Relaxed crystal structures

Zr3Si2 (P4/mbm), relaxed in r2SCAN:
{"group": "P4/mbm", "cell": {"a": 7.106, "c": 3.706}, "sites": [["Zr", "2a", 0, 0, 0], ["Zr", "4h", 0.1739, 0.6739, 0.5], ["Si", "4g", 0.378, 0.878, 0]]}

HfZr5 (P-62m), relaxed in r2SCAN:
{"group": "P-62m", "cell": {"a": 5.607, "c": 5.137}, "sites": [["Hf", "1a", 0, 0, 0], ["Zr", "2c", "1/3", "2/3", 0], ["Zr", "3g", 0.3297, 0, 0.5]]}

Zr7Nb (P-6m2), relaxed in r2SCAN:
{"group": "P-6m2", "cell": {"a": 6.404, "c": 5.131}, "sites": [["Nb", "1a", 0, 0, 0], ["Zr", "3j", 0.5011, 0.4989, 0], ["Zr", "3k", 0.1628, 0.8372, 0.5], ["Zr", "1f", "2/3", "1/3", 0.5]]}

ScZr5 (P-62m), relaxed in r2SCAN:
{"group": "P-62m", "cell": {"a": 5.643, "c": 5.122}, "sites": [["Sc", "1a", 0, 0, 0], ["Zr", "2c", "1/3", "2/3", 0], ["Zr", "3g", 0.3378, 0, 0.5]]}

Zr2Co (I4/mcm), relaxed in PBEsol:
{"group": "I4/mcm", "cell": {"a": 6.26, "c": 5.402}, "sites": [["Co", "4a", 0, 0, 0.25], ["Zr", "8h", 0.1704, 0.6704, 0]]}

Zr3B4 (Immm), relaxed in r2SCAN:
{"group": "Immm", "cell": {"a": 3.55, "b": 14.901, "c": 3.21}, "sites": [["Zr", "2c", 0.5, 0.5, 0], ["Zr", "4g", 0, 0.1825, 0], ["B", "4g", 0, 0.3749, 0], ["B", "4h", 0, 0.4377, 0.5]]}
